Relaxed structures from a DFT study of CHNH adsorbed on Mo/N-terminated β-Mo2N(001)

They can include metastable forms and reference structures, such as a clean host or a free molecule. Learned potentials proposed many of the starting structures, and made any amorphous part.

A slab (CH2Mo72N37), relaxed in rev-vdW-DF2 with the first 72 atoms held:
112
Lattice="12.0037 0 0 -3.0009 9.0027 0 0 0 25" pbc="T T F"
Mo 1.511 1.5 6
Mo 7.512 1.5 6
Mo -1.49 4.501 6
Mo 4.511 4.501 6
Mo 1.51 7.502 6
Mo 7.512 7.502 6
N 0.01 0 6.094
N 6.012 0 6.094
N 3.011 3.001 6.094
N 9.013 3.001 6.094
N 0.01 6.002 6.094
N 6.012 6.002 6.094
Mo 4.511 1.5 6.188
Mo 10.513 1.5 6.188
Mo 1.511 4.501 6.188
Mo 7.512 4.501 6.188
Mo -1.49 7.502 6.188
Mo 4.511 7.502 6.188
Mo 3.011 0 7.997
Mo 9.013 0 7.997
Mo 0.01 3.001 7.997
Mo 6.012 3.001 7.997
Mo 3.011 6.002 7.997
Mo 9.013 6.002 7.997
N 1.511 1.5 8.091
N 7.512 1.5 8.091
N -1.49 4.501 8.091
N 4.511 4.501 8.091
N 1.51 7.502 8.091
N 7.512 7.502 8.091
Mo 0.01 0 8.185
Mo 6.012 0 8.185
Mo 3.011 3.001 8.185
Mo 9.013 3.001 8.185
Mo 0.01 6.002 8.185
Mo 6.012 6.002 8.185
Mo 4.511 1.5 9.993
Mo 10.513 1.5 9.993
Mo 1.511 4.501 9.993
Mo 7.512 4.501 9.993
Mo -1.49 7.502 9.993
Mo 4.511 7.502 9.993
N 3.011 0 10.088
N 9.013 0 10.088
N 0.01 3.001 10.088
N 6.012 3.001 10.088
N 3.011 6.002 10.088
N 9.013 6.002 10.088
Mo 1.511 1.5 10.182
Mo 7.512 1.5 10.182
Mo -1.49 4.501 10.182
Mo 4.511 4.501 10.182
Mo 1.51 7.502 10.182
Mo 7.512 7.502 10.182
Mo 0.01 0 11.99
Mo 6.012 0 11.99
Mo 3.011 3.001 11.99
Mo 9.013 3.001 11.99
Mo 0.01 6.002 11.99
Mo 6.012 6.002 11.99
N 4.511 1.5 12.084
N 10.513 1.5 12.084
N 1.511 4.501 12.084
N 7.512 4.501 12.084
N -1.49 7.502 12.084
N 4.511 7.502 12.084
Mo 3.011 0 12.178
Mo 9.013 0 12.178
Mo 0.01 3.001 12.178
Mo 6.012 3.001 12.178
Mo 3.011 6.002 12.178
Mo 9.013 6.002 12.178
N 0.005 0.014 14.062
N 3.013 3 14.067
N 9.011 3.002 14.055
Mo -1.492 4.488 14.147
Mo 4.509 4.49 14.131
N 0.006 6.01 14.051
N 6.013 6.006 14.051
N 3.018 8.997 14.061
Mo 1.516 1.528 14.179
Mo 7.535 1.472 14.154
Mo 10.461 1.455 14.241
Mo 1.499 4.507 14.241
Mo 1.541 7.484 14.169
Mo 7.515 7.501 14.163
Mo 4.494 1.502 14.269
Mo 7.509 4.506 14.262
Mo -1.493 7.511 14.261
Mo 4.546 7.531 14.251
Mo 9.024 0.002 15.991
Mo 6.056 2.974 15.974
Mo 8.99 3.011 16.05
Mo 2.954 5.907 16.025
Mo -0.032 6.03 16.043
Mo 6.032 6.027 16.047
Mo 9.01 6.015 15.984
Mo 0.032 8.974 15.994
Mo 5.977 0.008 16.054
Mo 0.09 3.121 16.07
Mo 2.933 3.095 16.13
Mo 8.98 8.991 16.058
N 4.638 4.463 16.235
N 1.53 1.357 16.289
N 7.532 1.459 16.335
N 10.469 4.515 16.294
N 1.525 7.472 16.336
N 7.505 7.506 16.355
C 1.348 3.711 17.685
N 2.386 4.612 17.708
H 3 4.543 18.53
H 1.34 3.037 18.564

A slab (CH2Mo72N37), relaxed in rev-vdW-DF2 with the first 72 atoms held:
112
Lattice="12.0037 0 0 -3.0009 9.0027 0 0 0 25" pbc="T T F"
Mo 1.511 1.5 6
Mo 7.512 1.5 6
Mo -1.49 4.501 6
Mo 4.511 4.501 6
Mo 1.51 7.502 6
Mo 7.512 7.502 6
N 0.01 0 6.094
N 6.012 0 6.094
N 3.011 3.001 6.094
N 9.013 3.001 6.094
N 0.01 6.002 6.094
N 6.012 6.002 6.094
Mo 4.511 1.5 6.188
Mo 10.513 1.5 6.188
Mo 1.511 4.501 6.188
Mo 7.512 4.501 6.188
Mo -1.49 7.502 6.188
Mo 4.511 7.502 6.188
Mo 3.011 0 7.997
Mo 9.013 0 7.997
Mo 0.01 3.001 7.997
Mo 6.012 3.001 7.997
Mo 3.011 6.002 7.997
Mo 9.013 6.002 7.997
N 1.511 1.5 8.091
N 7.512 1.5 8.091
N -1.49 4.501 8.091
N 4.511 4.501 8.091
N 1.51 7.502 8.091
N 7.512 7.502 8.091
Mo 0.01 0 8.185
Mo 6.012 0 8.185
Mo 3.011 3.001 8.185
Mo 9.013 3.001 8.185
Mo 0.01 6.002 8.185
Mo 6.012 6.002 8.185
Mo 4.511 1.5 9.993
Mo 10.513 1.5 9.993
Mo 1.511 4.501 9.993
Mo 7.512 4.501 9.993
Mo -1.49 7.502 9.993
Mo 4.511 7.502 9.993
N 3.011 0 10.088
N 9.013 0 10.088
N 0.01 3.001 10.088
N 6.012 3.001 10.088
N 3.011 6.002 10.088
N 9.013 6.002 10.088
Mo 1.511 1.5 10.182
Mo 7.512 1.5 10.182
Mo -1.49 4.501 10.182
Mo 4.511 4.501 10.182
Mo 1.51 7.502 10.182
Mo 7.512 7.502 10.182
Mo 0.01 0 11.99
Mo 6.012 0 11.99
Mo 3.011 3.001 11.99
Mo 9.013 3.001 11.99
Mo 0.01 6.002 11.99
Mo 6.012 6.002 11.99
N 4.511 1.5 12.084
N 10.513 1.5 12.084
N 1.511 4.501 12.084
N 7.512 4.501 12.084
N -1.49 7.502 12.084
N 4.511 7.502 12.084
Mo 3.011 0 12.178
Mo 9.013 0 12.178
Mo 0.01 3.001 12.178
Mo 6.012 3.001 12.178
Mo 3.011 6.002 12.178
Mo 9.013 6.002 12.178
N 11.995 0.013 14.054
N 3.016 2.99 14.056
N 9.016 3.01 14.053
Mo 4.512 4.495 14.137
N 0.006 6.014 14.067
N 6.008 6 14.05
N 3.022 8.994 14.059
Mo 10.445 1.448 14.23
Mo 1.52 1.516 14.173
Mo 7.52 1.489 14.153
Mo -1.502 4.529 14.155
Mo 1.516 4.509 14.236
Mo -1.502 7.529 14.248
Mo 1.491 7.506 14.17
Mo 7.49 7.518 14.152
Mo 4.505 1.483 14.254
Mo 7.512 4.498 14.263
Mo 4.553 7.531 14.254
Mo 0.023 0.013 16.048
Mo 9.009 0.003 15.993
Mo 6.026 2.975 15.977
Mo 9.001 2.987 16.049
Mo 2.948 5.894 16.04
Mo 6.058 6.011 16.048
Mo 8.998 6.026 15.984
Mo -0.004 8.999 16.006
Mo 0.059 3.096 16.059
Mo 2.976 3.07 16.104
Mo 0.07 5.957 16.103
Mo 2.999 8.997 16.052
N 1.513 1.488 16.322
N 7.517 1.474 16.337
N 4.611 4.491 16.25
N 10.413 4.533 16.291
N 1.509 7.533 16.328
N 7.513 7.544 16.338
C 0.865 4.458 17.508
N 2.288 4.476 17.591
H 2.7 4.515 18.53
H 0.312 4.59 18.461
